Relaxed structures from a DFT study of these cases:
- an N vacancy with added Cl near the interface of SiO2 on Si3N4
- an N vacancy near the interface of SiO2 on Si3N4

They can include metastable forms and reference structures, such as a clean host or a free molecule. Learned potentials proposed many of the starting structures, and made any amorphous part.

A periodic cell (ClH11N80O75Si97), relaxed in HSE06:
264
Lattice="11.3 0 0 0 11.3 0 0.0291 0.0511 25.4063" pbc="T T T"
O 6.31 10.132 0.12
Si 6.878 8.614 0.243
N 1.805 6.474 0.341
Si 3.228 9.727 0.297
O 10.503 10.583 0.341
O 8.969 5.957 0.383
N 10.733 7.868 0.439
Si 9.662 2.249 0.701
O 4.992 5.918 0.805
N 4.202 8.368 0.807
O 11.116 2.943 0.93
N 1.689 9.269 0.87
Si 1.181 2.016 1.064
Si 6.13 4.801 1.1
N 3.796 11.143 1.07
N 8.328 3.099 1.282
Si 3.494 3.833 1.322
Si 5.528 10.91 1.266
Si 10.018 6.625 1.417
N 6.291 1.037 1.595
O 2.581 2.54 1.682
N 5.101 3.512 1.722
N 9.291 0.879 1.848
N 6.64 7.957 1.824
Si 10.64 11.128 1.899
N 11.212 5.508 1.988
Si 1.533 6.135 1.961
Si 7.795 1.6 2.065
N 0.696 0.881 2.217
N 2.724 4.966 2.323
N 7.125 5.28 2.434
Si 5.048 8.417 2.366
Si 1.327 9.191 2.572
Si 5.539 2.151 2.705
Si 8.057 3.892 2.795
N 5.225 10.057 2.781
N 9.169 7.117 2.898
N 11.01 9.773 2.869
Si 3.777 11.019 2.866
Si 7.415 6.923 2.952
H 10.297 9.058 2.966
N 1.492 7.54 3.071
N 7.092 2.544 3.392
Si 10.999 4.61 3.443
H 3.647 6.878 3.454
N 2.41 10.18 3.5
N 4.333 1.257 3.607
N 0.896 3.418 3.723
N 9.514 3.84 3.721
N 4.42 7.485 3.673
Si 0.731 1.691 3.832
Si 2.398 4.23 3.829
H 9.742 1.809 4.138
N 10.513 1.269 4.492
Si 9.683 6.71 4.527
N 11.184 5.983 4.625
N 6.847 7.376 4.57
N 2.425 5.646 4.722
Si 1.364 6.903 4.715
N 1.997 1.138 4.877
N 3.471 3.521 4.952
Si 3.553 1.861 5.072
N 8.466 5.549 5.094
Si 5.26 7.208 5.141
Si 1.929 10.716 5.091
H 7.457 2.45 5.151
Si 9.06 4.013 5.439
N 0.406 10.428 5.739
Si 10.371 0.307 5.845
N 9.301 7.767 5.836
N 8.097 2.698 5.914
Si 3.332 4.967 5.941
Si 7.815 6.841 5.905
N 4.869 5.682 6.004
H 5.58 10.717 6.1
N 1.889 7.656 6.205
N 3.074 10.128 6.243
N 9.001 10.673 6.279
H 10.883 4.97 6.372
N 5.085 8.291 6.517
N 4.202 1.523 6.639
N 10.199 4.275 6.642
Si 3.372 8.504 6.786
Si 4.374 11.104 6.83
Si 9.371 9.076 6.884
N 10.823 0.831 7.386
N 2.348 5.094 7.384
Si 5.802 5.258 7.398
N 7.014 6.535 7.363
Si 7.473 2.469 7.486
N 6.058 3.537 7.534
Si 0.47 10.664 7.464
Si 1.869 6.73 7.725
N 7.737 9.138 7.697
Si 8.034 10.869 7.721
N 6.837 0.823 7.794
Si 6.361 8.122 7.789
N 10.831 9.28 7.932
Si 4.684 2.543 8.033
Si 10.255 3.761 8.236
N 0.592 3.143 8.287
N 3.199 7.644 8.3
N 1.685 0.248 8.389
N 8.9 2.702 8.477
N 4.35 10.761 8.523
Si 0.512 1.494 8.581
Si 1.983 3.993 8.659
N 4.919 5.48 8.846
N 3.244 2.925 8.944
N 0.599 6.91 8.89
Si 5.716 0.373 9.113
N 8.862 11.141 9.201
Si 0.289 8.564 9.264
Si 4.321 6.971 9.414
N 5.659 8.071 9.38
Si 2.817 10.81 9.459
Si 9.331 1.472 9.609
N 5.289 1.92 9.578
H 5.34 4.941 9.594
N 10.201 4.855 9.558
N 1.74 9.473 9.876
N 10.963 1.378 10.068
N 1.72 4.848 10.137
H 9.384 4.78 10.143
Si 0.233 5.728 10.158
N 6.424 10.625 10.226
Si 3.802 2.212 10.448
Si 5.772 9.128 10.684
Si 7.983 11.155 10.659
N 10.839 8.683 10.799
N 3.43 0.503 10.853
N 8.264 1.555 10.934
N 3.853 6.543 11.033
H 8.725 7.05 10.985
Si 2.919 5.045 11.318
Si 1.035 9.316 11.44
N 4.258 9.275 11.547
Si 0.464 1.316 11.634
N 3.681 3.489 11.679
Si 9.909 7.562 11.693
N 11.113 6.274 11.782
O 6.751 8.743 11.951
Si 3.64 7.799 12.215
Si 4.086 10.89 12.205
N 0.69 10.725 12.259
N 8.369 10.793 12.312
N 1.937 8.086 12.39
Si 8.742 1.224 12.522
N 10.35 1.66 12.748
O 2.201 5.473 12.736
Si 1.084 6.654 12.874
Si 7.002 10.022 12.946
O 5.359 4.853 13.034
N 5.669 11.161 12.952
N 9.492 8.257 13.226
Si 4.281 3.633 13.318
H 9.945 9.164 13.301
O 3.065 11.031 13.46
O 7.637 1.78 13.591
Si 1.472 10.775 13.735
O 5.053 2.309 13.771
O 7.374 6.798 13.814
N 4.615 7.33 13.75
Si 6.169 1.199 13.912
Si 5.895 6.103 13.896
Si 11.125 1.874 14.207
O 0.772 3.174 14.396
O 0.644 6.908 14.436
Si 8.294 8.021 14.412
O 0.764 0.607 14.627
O 3.275 3.855 14.612
N 7.242 9.448 14.602
O 1.383 9.466 14.698
O 9.958 1.946 15.313
O 6.066 5.345 15.327
Si 4.271 7.804 15.339
O 6.301 0.6 15.446
Si 1.301 8.037 15.404
Si 1.969 3.359 15.467
Cl 4.283 9.911 15.636
O 2.792 7.48 15.783
Si 6.424 10.344 15.807
O 8.957 7.874 15.887
O 2.263 1.942 16.26
O 5.392 7.458 16.455
O 1.349 4.429 16.564
O 10.342 5.896 16.839
Si 6.206 6.056 16.756
Si 10.07 1.962 16.897
O 0.668 8.289 16.867
Si 9.169 6.935 17.199
O 7.685 6.271 17.349
Si 1.595 0.95 17.399
O 11.297 1.073 17.431
O 8.635 1.432 17.374
Si 11.284 4.714 17.426
O 6.471 10.14 17.404
O 10.306 3.441 17.461
O 1.859 10.619 17.463
O 5.403 5.128 17.749
Si 1.12 9.291 18.078
O 4.697 2.78 18.352
O 7.272 3.336 18.642
O 9.534 7.661 18.611
O 4.379 0.152 18.725
O 2.266 1.566 18.738
Si 7.928 1.861 18.744
O 11.029 9.778 18.747
Si 5.767 3.931 18.752
Si 5.878 10.855 18.777
O 0.33 5.081 18.944
O 6.738 0.859 19.056
Si 3.826 1.646 19.114
O 2.013 8.418 19.148
Si 9.911 8.936 19.557
O 8.517 9.69 19.838
O 9.023 1.606 19.885
O 6.006 9.879 20.058
O 5.675 4.654 20.18
O 3.786 6.601 20.177
Si 2.439 7.491 20.44
Si 0.649 4.973 20.515
O 3.908 2.151 20.644
O 1.785 3.828 20.677
O 1.26 6.447 20.879
O 10.564 8.786 21.046
Si 7.358 9.877 20.97
Si 4.775 5.655 21.073
Si 8.943 1.02 21.392
O 10.614 4.548 21.375
Si 3.081 3.27 21.471
O 7.654 11.337 21.648
O 10.225 0.088 21.68
O 2.824 8.467 21.683
O 3.913 4.585 21.935
O 5.746 6.569 21.961
O 7.287 8.692 22.056
O 8.924 2.414 22.212
Si 10.826 9.97 22.161
O 1.104 10.269 22.375
Si 10.037 3.554 22.558
O 2.636 2.465 22.772
Si 6.794 7.373 22.886
O 11.288 2.67 23.037
Si 2.174 9.205 22.958
O 8.056 6.423 23.257
O 10.134 9.448 23.514
Si 1.42 2.935 23.693
O 9.375 4.346 23.799
O 1.458 4.613 23.75
O 1.272 8.142 23.788
O 3.684 6.539 24.01
O 3.22 9.815 24.047
N 6.118 7.761 24.403
Si 8.32 5.365 24.472
Si 2.546 5.499 24.583
H 9.567 1.793 24.745
O 1.549 1.878 24.912
O 6.914 4.757 25.036
Si 4.706 7.156 25.145
Si 9.966 9.264 25.106
O 3.36 4.228 25.178
Si 1.084 7.991 25.383
O 8.448 8.879 25.354

A periodic cell (ClH11N80O75Si97, charge +1, net moment 1 μB), relaxed in HSE06:
264
Lattice="11.3 0 0 0 11.3 0 0.0291 0.0511 25.4063" pbc="T T T"
O 6.315 10.134 0.12
Si 6.882 8.615 0.24
N 1.812 6.478 0.337
Si 3.232 9.732 0.295
O 10.508 10.584 0.342
O 8.977 5.952 0.383
N 10.739 7.872 0.44
Si 9.668 2.252 0.701
O 4.995 5.92 0.805
N 4.205 8.37 0.805
O 11.119 2.948 0.939
N 1.694 9.272 0.871
Si 1.185 2.022 1.064
Si 6.134 4.803 1.096
N 3.8 11.146 1.072
N 8.33 3.096 1.28
Si 3.5 3.836 1.319
Si 5.533 10.91 1.265
Si 10.024 6.626 1.413
N 6.296 1.036 1.599
O 2.584 2.546 1.685
N 5.106 3.514 1.723
N 6.643 7.959 1.824
N 9.299 0.882 1.855
Si 10.647 11.129 1.897
N 11.221 5.512 1.987
Si 1.541 6.138 1.956
Si 7.801 1.598 2.065
N 0.703 0.884 2.221
N 2.735 4.973 2.324
N 7.129 5.28 2.434
Si 5.051 8.419 2.362
Si 1.332 9.194 2.57
Si 5.546 2.153 2.704
Si 8.061 3.892 2.789
N 5.229 10.057 2.783
Si 7.42 6.922 2.945
N 9.173 7.111 2.9
N 11.016 9.777 2.874
Si 3.783 11.021 2.863
H 10.304 9.059 2.959
N 1.498 7.543 3.07
N 7.099 2.545 3.396
Si 11.007 4.611 3.434
H 3.658 6.872 3.449
N 2.416 10.182 3.503
N 4.338 1.259 3.61
N 0.904 3.423 3.726
N 9.521 3.843 3.713
N 4.424 7.488 3.673
Si 0.739 1.697 3.827
Si 2.406 4.235 3.827
H 9.743 1.784 4.111
N 10.523 1.282 4.501
Si 9.688 6.705 4.524
N 11.19 5.982 4.627
N 6.854 7.365 4.573
N 2.43 5.649 4.727
Si 1.367 6.904 4.707
N 2 1.143 4.886
N 3.475 3.524 4.958
Si 3.559 1.864 5.067
H 7.471 2.445 5.144
N 8.482 5.54 5.116
Si 5.266 7.207 5.136
Si 1.935 10.721 5.085
Si 9.079 4.001 5.428
N 0.41 10.434 5.74
Si 10.376 0.313 5.841
N 9.303 7.766 5.837
N 8.11 2.69 5.913
Si 3.334 4.968 5.94
Si 7.821 6.833 5.907
N 4.87 5.687 6.014
H 5.588 10.715 6.124
N 1.889 7.66 6.204
H 10.924 4.928 6.342
N 3.074 10.133 6.251
N 9.009 10.678 6.283
N 5.089 8.293 6.517
N 4.208 1.527 6.644
N 10.239 4.236 6.622
Si 3.375 8.504 6.778
Si 4.373 11.108 6.833
Si 9.37 9.074 6.875
N 10.823 0.828 7.398
N 2.342 5.097 7.389
Si 5.807 5.266 7.401
N 7.02 6.54 7.372
Si 7.483 2.474 7.478
N 6.071 3.543 7.541
Si 0.476 10.657 7.454
Si 1.87 6.737 7.72
N 7.742 9.145 7.706
Si 8.044 10.87 7.719
N 6.853 0.829 7.799
Si 6.363 8.127 7.784
N 10.83 9.285 7.935
Si 4.695 2.549 8.025
Si 10.269 3.763 8.224
N 0.598 3.133 8.333
N 3.198 7.653 8.3
N 1.695 0.242 8.382
N 8.914 2.705 8.48
N 4.355 10.778 8.537
Si 0.534 1.483 8.564
Si 1.993 4 8.663
N 3.259 2.934 8.947
N 4.923 5.486 8.852
N 0.609 6.922 8.902
Si 5.732 0.382 9.103
N 8.869 11.149 9.212
Si 0.286 8.57 9.26
Si 4.321 6.979 9.408
N 5.656 8.084 9.379
Si 2.828 10.822 9.455
Si 9.332 1.478 9.603
N 5.307 1.926 9.581
N 10.215 4.848 9.551
H 5.363 4.965 9.603
N 1.746 9.488 9.88
H 9.329 4.926 10.027
N 10.992 1.335 10.085
N 1.716 4.843 10.148
Si 0.236 5.732 10.156
N 6.423 10.64 10.234
Si 3.836 2.233 10.441
Si 5.765 9.14 10.679
Si 7.98 11.16 10.662
N 10.846 8.697 10.809
N 3.375 0.546 10.873
N 8.285 1.563 10.945
N 3.848 6.556 11.032
H 8.731 7.066 10.971
Si 2.921 5.059 11.319
Si 1.058 9.28 11.427
N 4.246 9.296 11.544
Si 0.254 1.035 11.656
N 3.655 3.484 11.69
Si 9.908 7.569 11.697
N 11.114 6.284 11.78
O 6.735 8.752 11.952
Si 3.65 7.807 12.221
Si 4.076 10.907 12.206
N 0.696 10.714 12.263
N 8.35 10.801 12.324
N 1.939 8.096 12.404
Si 8.7 1.222 12.54
O 2.202 5.482 12.739
N 10.34 1.602 12.783
Si 1.079 6.653 12.88
O 5.352 4.86 13.021
Si 6.98 10.019 12.957
N 5.653 11.173 12.957
N 9.482 8.261 13.226
Si 4.279 3.644 13.325
H 9.936 9.165 13.318
O 3.038 11.032 13.457
O 7.625 1.79 13.615
N 4.612 7.337 13.744
O 5.044 2.315 13.773
O 7.369 6.802 13.798
Si 1.468 10.752 13.777
Si 6.152 1.201 13.935
Si 5.893 6.107 13.889
Si 11.118 1.876 14.246
O 0.843 3.118 14.299
O 0.63 6.896 14.437
Si 8.285 8.017 14.418
O 0.716 0.574 14.633
O 3.281 3.869 14.623
N 7.229 9.446 14.607
O 1.35 9.437 14.695
O 9.971 2.056 15.339
O 6.062 5.347 15.315
Si 4.264 7.8 15.339
Si 1.287 8.009 15.423
O 6.288 0.592 15.457
Si 1.972 3.343 15.452
Cl 4.267 9.904 15.64
O 2.784 7.463 15.77
Si 6.413 10.335 15.824
O 8.952 7.865 15.885
O 2.248 1.919 16.235
O 5.386 7.452 16.448
O 1.292 4.392 16.521
O 10.322 5.878 16.839
Si 6.196 6.047 16.754
Si 10.06 1.982 16.934
O 0.664 8.274 16.879
Si 9.157 6.928 17.207
O 7.672 6.267 17.346
Si 1.588 0.941 17.4
O 11.288 1.066 17.405
O 8.621 1.43 17.36
Si 11.269 4.711 17.445
O 6.452 10.125 17.413
O 1.846 10.611 17.453
O 10.294 3.437 17.551
O 5.385 5.112 17.729
Si 1.115 9.285 18.092
O 4.683 2.772 18.344
O 7.258 3.329 18.625
O 9.53 7.657 18.61
O 4.361 0.143 18.726
O 2.257 1.569 18.727
Si 7.912 1.855 18.738
Si 5.753 3.924 18.745
O 11.019 9.774 18.743
Si 5.861 10.846 18.79
O 0.372 5.112 18.936
O 6.72 0.854 19.043
Si 3.818 1.642 19.117
O 2.015 8.419 19.153
Si 9.901 8.934 19.562
O 8.505 9.685 19.832
O 9.014 1.595 19.868
O 5.995 9.877 20.07
O 5.671 4.656 20.166
O 3.791 6.605 20.178
Si 2.447 7.495 20.45
Si 0.663 4.983 20.519
O 3.903 2.146 20.642
O 1.793 3.833 20.673
O 1.267 6.455 20.892
O 10.559 8.787 21.045
Si 7.355 9.877 20.975
Si 4.781 5.656 21.072
Si 8.943 1.021 21.384
O 10.62 4.551 21.36
Si 3.086 3.271 21.474
O 7.652 11.341 21.642
O 10.224 0.088 21.668
O 2.833 8.478 21.684
O 3.923 4.583 21.934
O 5.756 6.566 21.956
O 7.292 8.693 22.06
O 8.929 2.42 22.192
Si 10.826 9.973 22.159
O 1.104 10.272 22.368
Si 10.042 3.558 22.547
O 2.639 2.466 22.772
Si 6.8 7.371 22.886
O 11.291 2.673 23.028
Si 2.177 9.215 22.958
O 8.064 6.426 23.258
O 10.134 9.454 23.513
Si 1.42 2.937 23.69
O 1.461 4.616 23.747
O 9.38 4.345 23.791
O 1.276 8.149 23.787
O 3.689 6.54 24.006
O 3.222 9.825 24.047
N 6.122 7.761 24.403
Si 8.327 5.365 24.468
Si 2.55 5.501 24.578
H 9.579 1.791 24.746
O 1.547 1.883 24.913
O 6.92 4.758 25.036
Si 4.709 7.157 25.143
Si 9.969 9.267 25.104
O 3.362 4.231 25.177
Si 1.089 7.995 25.38
O 8.453 8.878 25.359

A periodic cell (H11N81O75Si97), relaxed in r2SCAN:
264
Lattice="11.3 0 0 0 11.3 0 0.0291 0.0511 25.4063" pbc="T T T"
O 6.314 10.146 0.114
Si 6.881 8.624 0.224
N 1.813 6.487 0.327
Si 3.221 9.745 0.283
O 10.51 10.592 0.329
O 8.978 5.942 0.377
N 10.733 7.876 0.425
Si 9.658 2.262 0.684
O 4.991 5.94 0.799
N 4.195 8.381 0.795
O 11.108 2.959 0.936
N 1.685 9.282 0.865
Si 1.173 2.022 1.05
Si 6.126 4.82 1.087
N 3.792 11.16 1.064
N 8.324 3.106 1.274
Si 3.492 3.841 1.305
Si 5.527 10.924 1.255
Si 10.022 6.631 1.401
N 6.288 1.051 1.591
O 2.577 2.547 1.662
N 5.099 3.526 1.716
N 9.29 0.883 1.848
N 6.643 7.972 1.817
Si 1.544 6.145 1.944
Si 10.64 11.13 1.886
N 11.222 5.519 1.977
Si 7.795 1.605 2.06
N 0.693 0.892 2.218
N 2.735 4.978 2.319
N 7.123 5.291 2.432
Si 5.045 8.427 2.351
Si 1.326 9.198 2.564
Si 5.538 2.168 2.701
Si 8.058 3.901 2.785
N 5.225 10.066 2.777
Si 7.417 6.937 2.939
N 9.172 7.116 2.899
N 11.007 9.781 2.871
Si 3.777 11.03 2.857
H 10.296 9.06 2.951
N 1.499 7.549 3.065
N 7.093 2.556 3.396
Si 11.008 4.618 3.422
H 3.663 6.874 3.447
N 2.409 10.191 3.497
N 4.329 1.272 3.604
N 0.908 3.433 3.724
N 9.522 3.85 3.707
N 4.426 7.496 3.67
Si 0.735 1.707 3.826
Si 2.411 4.251 3.829
H 9.729 1.757 4.1
N 10.522 1.292 4.51
Si 9.694 6.718 4.53
N 11.192 5.989 4.622
N 6.859 7.367 4.577
N 2.434 5.664 4.729
Si 1.366 6.917 4.709
N 1.993 1.151 4.889
N 3.478 3.534 4.96
Si 3.556 1.874 5.069
H 7.483 2.453 5.148
N 8.498 5.543 5.138
Si 5.266 7.222 5.138
Si 1.933 10.724 5.084
Si 9.099 4.003 5.431
N 0.41 10.433 5.744
N 9.31 7.781 5.845
Si 10.38 0.321 5.853
N 8.129 2.693 5.915
Si 7.826 6.838 5.916
Si 3.327 4.978 5.952
N 4.863 5.7 6.022
H 5.585 10.734 6.108
N 1.873 7.675 6.209
N 3.076 10.139 6.246
H 10.97 4.901 6.347
N 9.014 10.69 6.298
N 5.094 8.307 6.519
N 4.207 1.536 6.641
N 10.277 4.213 6.621
Si 3.375 8.508 6.785
Si 4.374 11.117 6.829
Si 9.373 9.083 6.894
N 10.842 0.837 7.404
N 2.311 5.098 7.392
Si 5.807 5.276 7.408
N 7.026 6.55 7.381
Si 7.482 2.483 7.474
N 6.073 3.552 7.528
Si 0.492 10.656 7.46
Si 1.852 6.75 7.734
N 7.753 9.158 7.733
Si 8.052 10.887 7.739
N 6.861 0.842 7.789
Si 6.366 8.141 7.806
Si 4.691 2.562 8.029
N 10.832 9.304 7.965
Si 10.277 3.78 8.241
N 3.198 7.649 8.298
N 1.708 0.239 8.402
N 0.588 3.122 8.404
N 8.913 2.731 8.49
N 4.361 10.79 8.529
Si 0.549 1.469 8.58
Si 1.994 4.006 8.689
N 4.919 5.493 8.854
N 0.601 6.948 8.927
N 3.258 2.936 8.95
Si 5.737 0.392 9.099
N 8.872 11.202 9.235
Si 0.29 8.595 9.3
Si 4.318 6.987 9.431
N 5.65 8.097 9.386
Si 2.854 10.832 9.487
Si 9.295 1.532 9.641
N 5.32 1.938 9.575
N 10.224 4.859 9.569
H 5.347 4.967 9.61
H 9.309 5.077 9.939
N 1.775 9.493 9.895
N 11.001 1.307 10.137
N 1.719 4.855 10.161
Si 0.246 5.751 10.191
N 6.436 10.642 10.202
Si 3.852 2.237 10.459
Si 5.776 9.15 10.702
Si 7.963 11.183 10.686
N 3.382 0.557 10.891
N 10.882 8.74 10.868
N 8.276 1.607 10.993
N 3.85 6.562 11.039
H 8.763 7.125 10.998
Si 2.936 5.066 11.337
Si 1.145 9.237 11.457
N 4.258 9.307 11.563
Si 11.198 0.685 11.657
N 3.655 3.483 11.688
N 11.136 6.309 11.802
Si 9.926 7.601 11.766
O 6.787 8.764 11.923
Si 3.729 7.789 12.299
N 0.794 10.726 12.285
N 8.373 10.811 12.318
Si 4.121 10.911 12.266
N 1.986 8.08 12.429
Si 8.635 1.227 12.605
O 2.199 5.452 12.749
N 10.327 1.543 12.823
Si 1.11 6.646 12.924
N 5.714 11.2 12.903
O 5.39 4.845 12.988
Si 7.007 9.993 13.009
Si 4.322 3.65 13.327
N 9.49 8.236 13.296
O 3.051 11.12 13.479
H 10.104 8.999 13.567
O 7.62 1.767 13.719
O 5.045 2.292 13.727
N 4.619 7.293 13.732
O 7.362 6.793 13.839
Si 5.872 6.097 13.923
Si 1.537 10.752 13.875
Si 6.117 1.158 14.018
O 0.954 3.047 14.18
Si 11.153 1.877 14.273
O 0.673 6.878 14.473
Si 8.229 8.046 14.473
O 3.325 3.882 14.626
N 7.237 9.469 14.613
O 0.674 0.538 14.67
O 1.304 9.41 14.687
O 6.071 5.245 15.303
Si 4.351 8.074 15.328
O 10.045 2.225 15.353
Si 2.011 3.325 15.416
N 4.477 9.687 15.352
O 6.154 0.54 15.495
Si 1.397 7.982 15.452
O 2.885 7.478 15.736
Si 5.973 10.204 15.753
O 8.944 7.862 15.922
O 2.257 1.903 16.207
O 5.449 7.409 16.39
O 1.253 4.348 16.458
Si 6.182 6.014 16.719
O 10.322 5.854 16.828
O 0.718 8.232 16.893
Si 10.072 2.018 16.953
Si 9.132 6.888 17.204
O 8.619 1.451 17.294
O 7.678 6.173 17.338
Si 1.595 0.933 17.385
O 11.288 1.058 17.368
Si 11.28 4.709 17.44
O 6.286 10.065 17.375
O 1.847 10.61 17.451
O 10.321 3.431 17.664
O 5.365 5.105 17.734
Si 1.133 9.276 18.08
O 4.654 2.76 18.344
O 7.233 3.292 18.612
O 9.526 7.604 18.624
O 2.224 1.598 18.719
Si 7.869 1.804 18.672
Si 5.736 3.908 18.727
O 11.018 9.75 18.721
Si 5.791 10.791 18.723
O 4.298 0.127 18.792
O 0.448 5.158 18.909
O 6.691 0.795 18.978
Si 3.79 1.632 19.121
O 2.02 8.436 19.181
Si 9.894 8.909 19.53
O 8.989 1.55 19.804
O 8.505 9.679 19.809
O 5.968 9.86 20.053
O 5.66 4.62 20.172
O 3.793 6.593 20.177
Si 0.672 5.004 20.5
Si 2.459 7.498 20.45
O 3.884 2.148 20.651
O 1.78 3.836 20.69
O 1.276 6.465 20.925
Si 7.333 9.878 20.925
O 10.552 8.776 21.029
Si 4.783 5.64 21.062
Si 8.925 1.012 21.326
O 10.611 4.567 21.328
Si 3.082 3.277 21.476
O 10.219 0.096 21.645
O 7.639 11.336 21.616
O 2.864 8.472 21.696
O 3.913 4.591 21.955
O 5.761 6.549 21.958
O 7.292 8.703 22.043
O 8.917 2.424 22.13
Si 10.816 9.973 22.121
O 1.098 10.273 22.347
Si 10.024 3.56 22.497
O 2.635 2.477 22.786
Si 6.8 7.385 22.862
Si 2.176 9.222 22.938
O 11.27 2.674 23.001
O 8.073 6.451 23.258
O 10.132 9.461 23.493
Si 1.394 2.936 23.673
O 9.362 4.335 23.764
O 1.431 4.619 23.755
O 1.274 8.156 23.776
O 3.68 6.552 23.988
O 3.213 9.842 24.039
Si 8.326 5.369 24.449
N 6.118 7.773 24.389
Si 2.541 5.508 24.556
H 9.569 1.796 24.732
O 1.511 1.871 24.897
O 6.913 4.771 25.026
Si 4.702 7.171 25.122
Si 9.969 9.274 25.079
O 3.365 4.245 25.163
Si 1.085 8.002 25.367
O 8.454 8.887 25.353
